Relaxed point defects in BaSr3Ti4O12 (I4mm)

Each is one defect in a periodic cell, named by the atoms that it adds and removes. Nearby atoms may have rearranged, and its site needn't be the most stable one. Unless it was free, the lattice is the bulk crystal's, which may come from another functional.

Zr in place of one Sr atom (Ba4O48Sr11Ti16Zr, charge +2), loosely relaxed in HSE06:
80
Lattice="-7.8444 7.8444 0 7.8444 7.8444 0 0 7.8444 -7.9273" pbc="T T T"
Ba -0.011 7.813 -7.868
Sr -0.027 11.766 -7.9
O -5.752 13.792 -7.921
O 5.776 13.778 -7.924
Ba -0.012 15.717 -7.868
O -2.07 17.599 -7.924
O 2.093 17.587 -7.922
Sr -3.945 11.764 -7.81
Sr 3.916 11.765 -7.817
Sr -3.937 15.692 -7.697
Sr 3.908 15.68 -7.699
Sr -0.024 19.608 -7.683
O 0.012 9.858 -6.209
O -2.021 11.768 -6.214
O 2.035 11.77 -6.2
O 0.013 13.678 -6.205
O -5.834 11.773 -5.986
O 0.033 17.701 -5.951
O -1.968 19.615 -5.973
Ti 1.833 13.646 -5.852
O 0.033 21.528 -5.949
O -1.913 7.879 -5.796
O 1.949 7.893 -5.792
O -3.864 9.747 -5.809
O 3.928 9.754 -5.819
Ti -1.928 9.868 -5.84
Ti 1.832 9.868 -5.849
Ti -5.923 13.724 -5.783
Ti -1.93 13.652 -5.843
Ti 5.826 13.734 -5.778
O -3.861 13.791 -5.807
O 3.926 13.785 -5.817
O -1.912 15.661 -5.797
O 1.95 15.654 -5.794
Ti -2.016 17.629 -5.777
Ti 1.922 17.631 -5.78
O -1.878 5.837 -3.952
O 1.905 5.842 -3.952
O -5.939 9.848 -3.952
O 1.565 10.147 -4.014
O -1.554 10.153 -4.019
O -1.553 13.378 -4.019
O 1.566 13.387 -4.014
O -1.878 17.697 -3.952
Sr -0.027 3.917 -3.885
Sr -3.948 7.85 -3.91
Sr 3.895 7.834 -3.912
Sr -0.017 7.874 -3.914
Ba -3.893 11.764 -3.912
Ba 3.862 11.763 -3.914
Sr -0.017 15.652 -3.914
Zr -0.008 11.763 -3.165
O -1.872 7.903 -2.127
O 1.873 7.906 -2.13
O -3.878 9.743 -2.086
O 3.892 9.737 -2.094
O -3.879 13.787 -2.09
O 3.893 13.793 -2.096
O -1.871 15.627 -2.126
O 1.873 15.624 -2.129
O 0.005 2.018 -1.918
O -1.997 3.921 -1.901
O 1.993 3.921 -1.899
O 0.005 5.824 -1.921
Ti -1.972 5.877 -1.881
Ti 1.93 5.871 -1.879
Ti -5.914 9.818 -1.879
Ti 5.872 9.81 -1.882
O 0.008 10.068 -1.88
O -1.875 11.765 -1.948
O 1.894 11.765 -1.943
O 0.008 13.461 -1.881
Ti -2.035 9.763 -1.826
Ti 2.017 9.764 -1.821
Ti -2.037 13.767 -1.825
Ti 2.017 13.768 -1.821
O -2.089 5.991 -0.067
O 2.103 5.994 -0.068
O -5.741 9.696 -0.067
O 5.754 9.697 -0.066

Zr in place of one Sr atom (Ba4O48Sr11Ti16Zr, charge +1, atomic moments summing to 0.9 μB), loosely relaxed in HSE06:
80
Lattice="-7.8444 7.8444 0 7.8444 7.8444 0 0 7.8444 -7.9273" pbc="T T T"
Ba -0.013 7.821 -7.868
Sr -0.024 11.762 -7.915
O -5.749 13.792 -7.913
O 5.768 13.783 -7.916
Ba -0.013 15.714 -7.869
O -2.078 17.592 -7.916
O 2.097 17.585 -7.913
Sr -3.938 11.763 -7.824
Sr 3.915 11.763 -7.82
Sr -3.936 15.689 -7.697
Sr 3.909 15.685 -7.698
Sr -0.021 19.607 -7.68
O 0.012 9.862 -6.211
O -2.032 11.767 -6.216
O 2.042 11.767 -6.202
O 0.012 13.67 -6.21
O -5.831 11.769 -5.99
O 0.03 17.705 -5.954
O -1.973 19.612 -5.98
O 0.03 21.519 -5.956
Ti 1.835 9.869 -5.853
Ti 1.837 13.649 -5.854
O -1.906 7.875 -5.78
O 1.941 7.887 -5.781
O -3.868 9.737 -5.788
O 3.929 9.743 -5.8
Ti -1.933 9.868 -5.848
Ti -5.92 13.728 -5.778
Ti -1.934 13.654 -5.848
Ti 5.827 13.736 -5.772
O -3.867 13.798 -5.791
O 3.928 13.792 -5.803
O -1.905 15.661 -5.781
O 1.941 15.652 -5.783
Ti -2.016 17.63 -5.772
Ti 1.924 17.632 -5.778
O -1.869 5.826 -3.952
O 1.891 5.831 -3.952
O 1.562 10.147 -4.018
O -1.55 10.16 -4.028
O -1.55 13.372 -4.027
O 1.565 13.386 -4.018
O -1.869 17.705 -3.952
O 1.893 17.7 -3.952
Sr -0.022 3.919 -3.869
Sr -3.95 7.843 -3.891
Sr 3.894 7.833 -3.891
Sr -0.017 7.879 -3.901
Ba -3.898 11.769 -3.905
Ba 3.865 11.769 -3.906
Sr -0.017 15.645 -3.901
Zr -0.013 11.763 -3.155
O -1.873 7.917 -2.136
O 1.862 7.912 -2.131
O -3.878 9.743 -2.092
O 3.875 9.734 -2.095
O -3.878 13.787 -2.091
O 3.875 13.795 -2.094
O -1.873 15.612 -2.135
O 1.862 15.618 -2.13
O 0.002 2.016 -1.903
O -2.009 3.921 -1.885
O 1.993 3.921 -1.884
O 0.002 5.824 -1.901
Ti -1.959 5.865 -1.877
Ti 1.928 5.864 -1.873
Ti -5.917 9.82 -1.872
Ti 5.886 9.819 -1.876
O 0 10.075 -1.874
O -1.888 11.764 -1.948
O 1.891 11.764 -1.941
O 0 13.453 -1.874
Ti -2.038 9.76 -1.823
Ti 2.023 9.76 -1.82
Ti -2.039 13.769 -1.825
Ti 2.023 13.769 -1.822
O -2.101 6.001 -0.042
O 2.116 6 -0.047
O -5.728 9.688 -0.046
O 5.741 9.686 -0.042

In in place of one Sr atom (Ba4InO48Sr11Ti16, charge +1), loosely relaxed in r2SCAN:
80
Lattice="-7.8444 7.8444 0 7.8444 7.8444 0 0 7.8444 -7.9273" pbc="T T T"
Ba -0.014 7.834 -7.871
Sr -0.034 11.81 -7.877
Ba -0.019 15.702 -7.864
O -2.139 17.582 -7.905
O 2.161 17.581 -7.901
Sr -3.941 11.791 -7.828
Sr 3.914 11.784 -7.848
Sr -3.957 15.673 -7.765
Sr 3.918 15.664 -7.777
Sr -0.026 19.633 -7.769
O 0.009 9.875 -6.207
O -2.016 11.784 -6.131
O 2.048 11.79 -6.138
O 0.012 13.705 -5.991
O 3.961 13.787 -5.952
O 0.024 17.707 -6.021
O -1.963 19.607 -5.99
O 2.007 19.615 -6.002
Ti -1.96 9.84 -5.871
Ti 1.842 9.868 -5.87
O -7.82 13.687 -5.909
O -3.912 13.792 -5.938
O 1.968 15.693 -5.864
O -1.899 7.881 -5.799
O 1.933 7.903 -5.779
O -3.859 9.749 -5.765
O 3.913 9.752 -5.762
Ti -5.923 13.716 -5.82
Ti -1.97 13.679 -5.839
Ti 1.887 13.678 -5.846
Ti 5.845 13.721 -5.827
O -1.931 15.687 -5.849
Ti -2.026 17.624 -5.805
Ti 1.904 17.633 -5.811
O -1.921 5.835 -3.955
O -1.57 10.086 -3.979
O 1.557 10.133 -3.975
O -1.91 13.632 -3.978
O -5.888 13.686 -3.951
O 1.965 13.668 -3.988
Sr -0.025 3.916 -3.882
Sr -0.012 7.848 -3.911
Ba -3.925 11.752 -3.908
Ba 3.889 11.76 -3.914
Sr -3.917 15.623 -3.923
Sr -0.013 15.615 -3.923
Sr 3.85 15.642 -3.926
O -1.808 17.679 -3.948
O 1.842 17.683 -3.946
In -0.052 11.555 -3.291
O -1.871 7.875 -2.111
O 1.904 7.885 -2.117
O -3.902 9.684 -2.119
O 3.93 9.679 -2.135
O 0.026 13.407 -2.12
O -1.829 15.649 -2.059
O 1.849 15.65 -2.058
O 0.016 5.814 -1.973
O -3.918 5.986 -1.987
O 3.948 5.97 -1.975
O 0.014 2.055 -1.857
O -2.006 3.917 -1.903
O 2.025 3.923 -1.891
Ti -1.994 5.888 -1.893
Ti 1.918 5.884 -1.889
Ti -5.936 9.814 -1.878
Ti 5.846 9.799 -1.892
O -2.012 11.744 -1.884
O 2.088 11.753 -1.851
Ti -2.029 13.736 -1.883
Ti 1.984 13.729 -1.88
Ti -2.059 9.761 -1.825
Ti 1.999 9.79 -1.811
O 0.024 9.963 -1.749
O -5.867 5.943 -0.002
O 5.906 5.915 -0.006
O -1.996 5.962 -0.036
O 2.019 5.974 -0.031
O -5.703 9.733 -0.022
O 5.721 9.73 -0.027

In in place of one Sr atom (Ba4InO48Sr11Ti16, atomic moments summing to 0.8 μB), loosely relaxed in r2SCAN:
80
Lattice="-7.8444 7.8444 0 7.8444 7.8444 0 0 7.8444 -7.9273" pbc="T T T"
Ba -0.005 7.852 -7.907
O -2.027 9.828 -7.851
O 1.966 9.815 -7.852
O 1.953 13.715 -7.852
Ba -0.003 15.685 -7.906
O -5.88 13.736 -7.841
O -2.012 13.702 -7.848
O 5.827 13.716 -7.841
O 1.977 17.64 -7.844
O -2.031 17.658 -7.84
Ti -1.972 9.789 -5.968
Ti 2.017 9.767 -5.976
Ti -5.862 13.714 -5.964
Ti -1.968 13.736 -5.963
Ti 5.917 13.717 -5.965
Ti 2.017 13.76 -5.973
Ti -1.925 17.654 -5.965
Ti 1.979 17.659 -5.965
O -0.027 5.858 -5.873
O -1.98 7.85 -5.868
O 3.891 9.764 -5.877
O -0.036 9.881 -5.852
O -5.919 11.764 -5.904
O -1.979 11.764 -5.876
O 1.893 11.765 -5.885
O 5.862 11.765 -5.888
O -3.953 13.764 -5.891
O 3.892 13.762 -5.889
O -1.979 15.681 -5.868
O 3.891 17.608 -5.882
O -0.027 17.674 -5.879
O 1.916 7.855 -5.833
O -0.035 13.651 -5.843
O 1.916 15.676 -5.837
In 0.125 11.75 -4.416
Sr 0.01 7.86 -3.96
Sr -7.824 11.763 -3.959
Sr 0.01 15.666 -3.96
O -1.964 5.911 -3.895
O 1.909 5.888 -3.897
Sr -3.897 7.844 -3.944
O -1.987 9.746 -3.884
O -5.939 9.797 -3.898
O 1.883 9.825 -3.891
O 5.886 9.777 -3.896
Ba -3.913 11.771 -3.931
Ba 3.915 11.77 -3.942
O 1.904 13.72 -3.889
O -1.998 13.79 -3.883
Sr -3.896 15.678 -3.943
Ti -1.94 5.893 -2.006
Ti 1.992 5.889 -2.008
O 1.941 7.846 -1.954
Ti -5.853 9.794 -2.009
Ti -1.911 9.829 -2.012
Ti 1.967 9.822 -2.006
Ti 5.907 9.791 -2.007
Ti -1.912 13.701 -2.014
Ti 1.968 13.708 -2.008
O -0.033 1.987 -1.924
O -1.988 3.921 -1.902
O 1.916 3.921 -1.892
O -3.957 5.905 -1.912
O -0.033 5.853 -1.931
O 3.884 5.903 -1.897
O -5.901 7.842 -1.949
O -2.012 7.842 -1.912
O 5.83 7.846 -1.912
O -3.96 9.783 -1.909
O -0.032 9.804 -1.875
O 3.886 9.78 -1.927
O -0.031 13.73 -1.882
O -2.032 11.766 -1.836
O 1.968 11.767 -1.818
Sr 0.011 3.919 -0.049
Sr -3.898 7.837 -0.04
Sr 3.944 7.843 -0.039
Sr -3.909 11.768 -0.018
Sr 0.012 11.764 -0.039
Sr 3.935 11.769 -0.026

In in place of one Sr atom (Ba4InO48Sr11Ti16, charge -1), loosely relaxed in r2SCAN:
80
Lattice="-7.8444 7.8444 0 7.8444 7.8444 0 0 7.8444 -7.9273" pbc="T T T"
O -2.02 9.809 -7.862
O 1.961 9.822 -7.861
O -5.893 13.704 -7.852
O -2.017 13.722 -7.862
O 1.958 13.708 -7.861
O 5.833 13.709 -7.85
Ba -0.013 15.682 -7.902
Ba 7.829 15.681 -7.906
O -2.015 17.665 -7.852
O 1.958 17.67 -7.853
Ti -1.934 9.807 -5.965
Ti 1.991 9.806 -5.969
O -2.035 11.766 -5.968
O 1.968 11.766 -5.951
Ti -5.855 13.728 -5.967
Ti -1.931 13.722 -5.964
Ti 1.989 13.722 -5.968
Ti 5.907 13.726 -5.968
Ti -1.937 17.646 -5.967
Ti 1.99 17.645 -5.966
O -0.031 5.863 -5.861
O -2.005 7.84 -5.872
O 1.934 7.841 -5.874
O -0.032 9.79 -5.921
O 3.895 9.772 -5.9
O -5.931 11.764 -5.884
O 5.862 11.765 -5.889
O -0.033 13.744 -5.914
O -3.958 13.757 -5.905
O 3.896 13.756 -5.906
O -2.009 15.693 -5.874
O 1.936 15.69 -5.874
O 3.887 17.615 -5.9
O -0.031 17.668 -5.87
Sr -3.911 7.843 -3.973
Sr 0.016 7.862 -3.979
Sr -7.827 11.765 -3.966
In 0.038 11.757 -4.004
Sr -3.912 15.691 -3.972
Sr 0.015 15.665 -3.979
O -1.974 5.909 -3.891
O 1.918 5.907 -3.891
O -2.017 9.72 -3.895
O 1.965 9.724 -3.893
O 5.878 9.777 -3.892
Ba -3.907 11.763 -3.94
Ba 3.904 11.762 -3.938
O -2.027 13.815 -3.894
O 1.975 13.81 -3.892
O 1.911 17.624 -3.892
Ti -1.941 5.89 -1.993
Ti 1.988 5.887 -1.998
Ti -5.856 9.798 -2
Ti -1.928 9.815 -2.011
Ti 1.982 9.806 -2.009
Ti 5.904 9.795 -1.995
Ti -1.926 13.716 -2.011
Ti 1.98 13.723 -2.009
O -0.029 1.978 -1.929
O -1.982 3.921 -1.897
O 1.916 3.92 -1.902
O -3.948 5.903 -1.897
O -0.031 5.862 -1.937
O 3.887 5.896 -1.896
O -5.887 7.847 -1.913
O -2.019 7.844 -1.92
O 1.956 7.84 -1.913
O 5.823 7.845 -1.919
O -3.956 9.788 -1.904
O -0.028 9.782 -1.892
O 3.897 9.784 -1.904
O -0.029 13.753 -1.898
O -2.031 11.767 -1.84
O 1.973 11.766 -1.847
Sr -3.906 3.922 -0.016
Sr 0.008 3.925 -0.005
Sr -3.9 7.841 -0.007
Sr 3.944 7.843 -0.008
Sr -3.909 11.766 -0.012
Sr 0.014 11.768 -0.036

In in place of one Sr atom (Ba4InO48Sr11Ti16, charge +1), loosely relaxed in HSE06:
80
Lattice="-7.8444 7.8444 0 7.8444 7.8444 0 0 7.8444 -7.9273" pbc="T T T"
Ba -0.009 7.835 -7.865
Sr -0.037 11.814 -7.863
Ba -0.015 15.701 -7.859
O -2.134 17.59 -7.915
O 2.164 17.583 -7.911
Sr -3.944 11.792 -7.806
Sr 3.909 11.785 -7.823
Sr -3.968 15.679 -7.754
Sr 3.923 15.664 -7.761
Sr -0.027 19.627 -7.753
O 0.02 9.886 -6.208
O -2.006 11.804 -6.119
O 2.035 11.802 -6.126
O 0.013 13.718 -5.96
O -3.925 13.792 -5.972
O 3.976 13.784 -5.981
O 0.038 17.7 -6.01
O -1.946 19.616 -5.984
O 1.996 19.622 -5.995
Ti -1.962 9.837 -5.858
Ti 1.829 9.859 -5.862
O -7.815 13.698 -5.902
O -1.948 15.702 -5.877
O 1.992 15.704 -5.885
O -1.899 7.897 -5.814
O 1.941 7.916 -5.802
O -3.842 9.77 -5.773
O 3.922 9.776 -5.781
Ti -5.92 13.707 -5.807
Ti -1.974 13.68 -5.825
Ti 1.887 13.677 -5.83
Ti 5.851 13.709 -5.812
Ti -2.035 17.613 -5.791
Ti 1.902 17.619 -5.797
O -1.559 10.093 -3.99
O 1.561 10.124 -3.985
O -5.871 13.697 -3.965
O -1.977 13.684 -3.998
O 2.001 13.692 -4.01
O 5.904 13.693 -3.967
O -1.826 17.666 -3.954
O 1.858 17.667 -3.955
Sr -0.035 3.913 -3.878
Sr -0.016 7.841 -3.897
Ba -3.924 11.747 -3.908
Ba 3.896 11.76 -3.915
Sr -3.927 15.625 -3.91
Sr -0.023 15.605 -3.902
Sr 3.855 15.637 -3.911
In -0.03 11.508 -3.26
O 0.024 13.38 -2.191
O -1.877 7.877 -2.106
O 1.902 7.882 -2.108
O -3.904 9.68 -2.113
O 3.93 9.677 -2.124
O 1.839 15.641 -2.053
O 0.012 5.821 -1.992
O -3.925 5.979 -1.972
O 3.951 5.967 -1.957
O -1.827 15.643 -2.048
O 0.012 2.048 -1.873
O -2.005 3.916 -1.919
O 2.017 3.919 -1.913
Ti -1.987 5.889 -1.879
Ti 1.913 5.881 -1.877
Ti -5.934 9.812 -1.869
Ti 5.859 9.803 -1.876
O -2.022 11.738 -1.905
O 2.077 11.743 -1.872
Ti -2.035 13.731 -1.873
Ti 1.995 13.727 -1.871
Ti -2.067 9.761 -1.807
Ti 2.022 9.776 -1.793
O 0.021 9.955 -1.75
O -1.982 5.957 -0.055
O -5.897 5.925 -0.025
O 1.998 5.966 -0.049
O -5.715 9.744 -0.036
O 5.736 9.747 -0.034
O -1.916 13.747 -0.024

In in place of one Sr atom (Ba4InO48Sr11Ti16, atomic moments summing to 0.8 μB), loosely relaxed in HSE06:
80
Lattice="-7.8444 7.8444 0 7.8444 7.8444 0 0 7.8444 -7.9273" pbc="T T T"
Ba -0.002 7.852 -7.914
Ba -0.002 15.683 -7.914
O -2.028 9.822 -7.831
O 1.959 9.812 -7.833
O -5.887 13.735 -7.823
O -2.016 13.707 -7.829
O 1.949 13.718 -7.833
O 5.826 13.719 -7.825
O 1.967 17.64 -7.825
O -2.03 17.656 -7.824
Ti -1.963 9.791 -5.986
Ti 2.035 9.759 -5.994
Ti -5.845 13.713 -5.985
Ti -1.958 13.735 -5.983
Ti 5.934 13.714 -5.988
Ti 2.033 13.769 -5.993
Ti -1.91 17.658 -5.988
Ti 1.998 17.66 -5.986
O -0.038 5.861 -5.864
O -1.984 7.85 -5.858
O 3.881 9.77 -5.869
O -5.926 11.765 -5.892
O -1.991 11.764 -5.869
O 1.885 11.766 -5.865
O 5.856 11.765 -5.879
O -3.964 13.762 -5.878
O 3.881 13.759 -5.88
O -1.982 15.68 -5.858
O 3.881 17.612 -5.87
O -0.037 17.671 -5.871
O 1.906 7.853 -5.827
O -0.049 9.874 -5.844
O -0.048 13.656 -5.834
O 1.905 15.678 -5.829
In 0.122 11.749 -4.448
Sr -3.887 7.844 -3.957
Sr 0.018 7.864 -3.975
Sr -7.816 11.764 -3.974
Sr -3.885 15.681 -3.957
Sr 0.019 15.663 -3.975
O -1.973 5.91 -3.879
O 1.906 5.884 -3.88
O -2.003 9.741 -3.866
O -5.943 9.801 -3.88
O 1.892 9.819 -3.874
O 5.878 9.777 -3.879
Ba -3.904 11.768 -3.935
Ba 3.921 11.767 -3.942
O 1.911 13.723 -3.873
O -2.013 13.792 -3.866
Ti -1.924 5.893 -2.028
Ti 2.004 5.892 -2.029
Ti -5.841 9.792 -2.03
Ti -1.89 9.83 -2.037
Ti 1.979 9.823 -2.03
Ti 5.923 9.791 -2.029
Ti -1.891 13.7 -2.038
Ti 1.981 13.707 -2.032
O -0.047 1.987 -1.912
O -2.001 3.92 -1.891
O 1.914 3.921 -1.884
O -3.969 5.902 -1.903
O -0.047 5.855 -1.918
O 3.869 5.901 -1.893
O -5.909 7.843 -1.937
O -2.018 7.838 -1.902
O 1.933 7.845 -1.942
O 5.825 7.848 -1.902
O -3.974 9.785 -1.903
O -0.042 9.799 -1.858
O 3.873 9.783 -1.916
O -0.041 13.736 -1.868
O -2.039 11.766 -1.831
O 1.967 11.767 -1.81
Sr 0.021 3.92 -0.071
Sr -3.887 7.838 -0.06
Sr 3.956 7.846 -0.06
Sr 0.025 11.765 -0.061
Sr -3.898 11.767 -0.043
Sr 3.943 11.767 -0.047

In in place of one Sr atom (Ba4InO48Sr11Ti16, charge -1), relaxed in HSE06:
80
Lattice="-7.8444 7.8444 0 7.8444 7.8444 0 0 7.8444 -7.9273" pbc="T T T"
Ba 0.002 7.842 -7.91
Ba 0.001 15.686 -7.911
O -2.024 9.802 -7.847
O 1.955 9.818 -7.845
O -5.9 13.709 -7.834
O -2.02 13.727 -7.848
O 1.949 13.713 -7.846
O 5.833 13.715 -7.836
O -2.016 17.66 -7.836
O 1.95 17.666 -7.834
Ti -1.92 9.81 -5.99
Ti 2.008 9.807 -5.994
O -2.043 11.765 -5.96
Ti -5.839 13.727 -5.988
Ti -1.919 13.717 -5.99
Ti 2.007 13.722 -5.994
Ti 5.92 13.724 -5.989
Ti -1.925 17.649 -5.989
Ti 2.005 17.647 -5.988
O -0.047 5.868 -5.853
O -2.011 7.838 -5.866
O 1.923 7.841 -5.861
O -0.048 9.782 -5.917
O 3.881 9.772 -5.89
O -5.94 11.765 -5.868
O 1.961 11.766 -5.936
O 5.853 11.765 -5.879
O -0.048 13.749 -5.913
O -3.972 13.76 -5.893
O 3.882 13.758 -5.895
O -2.012 15.693 -5.867
O 1.924 15.69 -5.862
O 3.873 17.614 -5.887
O -0.047 17.662 -5.86
Sr -3.897 7.841 -3.984
Sr 0.022 7.863 -3.995
Sr -7.818 11.765 -3.984
Ba -3.901 11.764 -3.951
In 0.045 11.761 -4.031
Sr -3.897 15.692 -3.984
Sr 0.023 15.664 -3.994
O -1.984 5.905 -3.874
O 1.913 5.903 -3.874
O -2.029 9.722 -3.878
O 1.968 9.728 -3.874
O -5.938 9.783 -3.874
O 5.867 9.781 -3.875
Ba 3.913 11.764 -3.945
O -2.034 13.81 -3.878
O 1.975 13.803 -3.874
Ti -1.925 5.891 -2.018
Ti 2.004 5.891 -2.019
Ti -5.841 9.795 -2.02
Ti -1.907 9.813 -2.037
Ti 1.998 9.803 -2.029
Ti 5.919 9.793 -2.018
Ti -1.906 13.715 -2.037
Ti 1.998 13.727 -2.03
O -0.044 1.98 -1.917
O -1.994 3.92 -1.885
O 1.91 3.921 -1.893
O -3.96 5.898 -1.884
O -0.044 5.861 -1.923
O 3.875 5.892 -1.888
O -5.894 7.848 -1.903
O -2.024 7.842 -1.902
O 1.949 7.839 -1.904
O 5.818 7.845 -1.901
O -3.969 9.794 -1.894
O -0.041 9.781 -1.882
O 3.884 9.788 -1.89
O -0.04 13.753 -1.886
O -2.037 11.766 -1.838
O 1.971 11.766 -1.846
Sr 0.032 11.766 -0.054
Sr 0.022 3.921 -0.018
Sr -3.892 7.842 -0.026
Sr 3.951 7.844 -0.026
Sr -3.903 11.766 -0.025
Sr 3.946 11.766 -0.027

Co in place of one Sr atom (Ba4CoO48Sr11Ti16, charge +1, atomic moments summing to 1.9 μB), loosely relaxed in r2SCAN:
80
Lattice="-7.8444 7.8444 0 7.8444 7.8444 0 0 7.8444 -7.9273" pbc="T T T"
Ba 0.006 7.844 -7.877
O -1.957 9.882 -7.887
O -1.96 13.647 -7.886
O -5.813 13.726 -7.91
Sr -4.026 15.699 -7.873
Ba 0.006 15.691 -7.877
Sr 3.817 15.677 -7.874
O 2.03 17.648 -7.909
Sr -0.001 19.608 -7.882
Sr 3.807 19.608 -7.896
Sr 0.028 11.764 -7.834
Sr 3.837 11.764 -7.838
Ti -2.008 9.737 -5.97
O 0.047 9.753 -5.98
O 2.019 11.764 -5.997
Ti -2.007 13.794 -5.97
O 0.048 13.778 -5.983
O 1.934 19.609 -5.971
O 0.008 5.889 -5.941
O -1.966 7.862 -5.852
O -3.859 9.846 -5.914
Ti -5.96 13.749 -5.883
O -3.86 13.684 -5.912
O 3.97 13.735 -5.944
O -5.793 15.68 -5.941
O -1.966 15.667 -5.851
O 2.051 15.692 -5.941
O -3.875 17.641 -5.948
O 0.008 17.642 -5.938
Ti 1.884 17.626 -5.884
O -1.901 19.609 -5.907
Ti 1.871 9.836 -5.819
O -1.757 11.765 -5.752
Ti 1.872 13.694 -5.82
Ti 5.825 13.696 -5.839
Ti -2.018 17.678 -5.84
O 1.925 5.928 -3.968
O 1.927 17.6 -3.968
Sr -0.009 3.92 -3.894
O -1.913 5.882 -3.942
Sr 0.001 7.874 -3.899
Sr 3.834 7.857 -3.899
O 2.007 9.711 -3.942
O -1.775 9.961 -3.95
Ba -4.136 11.766 -3.924
Co -1.293 11.765 -3.944
Ba 3.843 11.767 -3.904
O -1.773 13.568 -3.95
O 2.006 13.818 -3.942
Sr -0.001 15.655 -3.899
Sr 3.834 15.672 -3.9
O -1.917 17.648 -3.943
O -1.741 11.765 -2.142
O -1.883 3.92 -1.97
O 1.911 3.92 -1.956
O 0.011 5.912 -1.971
O 2.058 7.827 -1.963
O -5.786 7.857 -1.962
O -1.972 7.863 -2.026
O -3.869 9.853 -1.995
O -3.868 13.678 -1.997
O -1.972 15.666 -2.026
O 0.011 17.618 -1.973
O -3.867 5.888 -1.94
Ti -2.017 5.854 -1.943
Ti 1.899 5.895 -1.888
O 0.043 9.726 -1.908
Ti -5.947 9.792 -1.887
Ti -2.008 9.75 -1.859
Ti 1.869 9.834 -1.928
O 3.978 9.799 -1.94
Ti 5.828 9.834 -1.942
O 2.002 11.764 -1.877
Ti 1.869 13.696 -1.929
Ti -2.008 13.781 -1.86
O 0.042 13.804 -1.908
O 2.027 5.861 -0.007
O -5.819 9.824 -0.007
O -1.97 9.888 -0.002
O -1.972 13.643 -0.001

Co in place of one Sr atom (Ba4CoO48Sr11Ti16, charge +3, atomic moments summing to 1.8 μB), loosely relaxed in r2SCAN:
80
Lattice="-7.8444 7.8444 0 7.8444 7.8444 0 0 7.8444 -7.9273" pbc="T T T"
O 2.077 9.876 -7.862
Ba -7.83 15.666 -7.919
Ba 0.009 15.668 -7.925
O -2.105 17.657 -7.857
O 2.093 17.66 -7.859
O 5.742 17.708 -7.865
Sr 0.024 19.685 -7.904
O -1.927 13.64 -7.822
O 1.896 13.631 -7.834
O -5.893 13.734 -7.831
O 5.862 13.742 -7.837
Ti -2.074 9.712 -6.035
O -0.009 9.663 -5.987
Ti 2.071 9.721 -6.029
Ti -5.807 13.683 -5.963
Ti 5.907 13.68 -5.962
Ti -1.926 17.661 -5.956
Ti 1.944 17.667 -5.96
O -3.897 13.581 -5.943
O 3.843 13.567 -5.949
Ti -1.858 13.792 -5.914
Ti 1.939 13.784 -5.927
O -2.119 15.701 -5.91
O 2.103 15.699 -5.917
O -0.004 17.585 -5.943
O -1.885 19.595 -5.903
O 1.856 19.596 -5.899
O -0.033 5.934 -5.84
O 2.073 7.858 -5.838
O -3.885 9.93 -5.788
O 3.87 9.922 -5.789
O -0.011 13.997 -5.82
O 5.737 15.703 -5.842
O -1.431 11.708 -5.718
O 1.413 11.71 -5.711
Co -0.004 10.96 -4.744
Sr 0.01 7.753 -3.968
Sr -7.826 11.774 -3.973
O -2.017 5.898 -3.901
O 1.977 5.886 -3.906
O -1.437 9.971 -3.928
O 1.442 9.965 -3.921
Ba -3.836 11.798 -3.923
Ba 3.859 11.795 -3.925
O -2.024 13.849 -3.877
O 2.006 13.852 -3.877
Sr -3.876 15.648 -3.935
Sr 3.9 15.632 -3.933
Sr 0.022 15.678 -3.923
O -1.901 17.617 -3.924
O 1.877 17.618 -3.922
O -3.885 9.769 -2.076
O 3.835 9.761 -2.088
O -0.02 5.832 -1.995
Ti -1.952 5.87 -2.019
Ti 1.986 5.869 -2.018
O -1.944 7.894 -2.003
O 1.911 7.881 -2.003
Ti -5.818 9.795 -2.048
Ti 5.91 9.797 -2.044
Ti -1.897 13.716 -2.022
Ti 1.944 13.714 -2.027
O -0.026 2.013 -1.901
O -2.013 3.923 -1.93
O 1.974 3.919 -1.942
O 3.887 5.947 -1.87
O -3.923 5.953 -1.863
O -5.871 7.882 -1.897
O 5.838 7.878 -1.897
Ti -1.848 9.866 -1.925
Ti 1.916 9.854 -1.941
O -0.009 13.769 -1.914
O -2.031 11.806 -1.821
O 2.005 11.805 -1.828
O -0.011 9.902 -1.653
Sr 0.016 3.927 -0.047
Sr -3.934 3.974 -0.038
Sr -3.866 7.805 -0.026
Sr 3.899 7.795 -0.03
Sr -3.879 11.817 -0.024
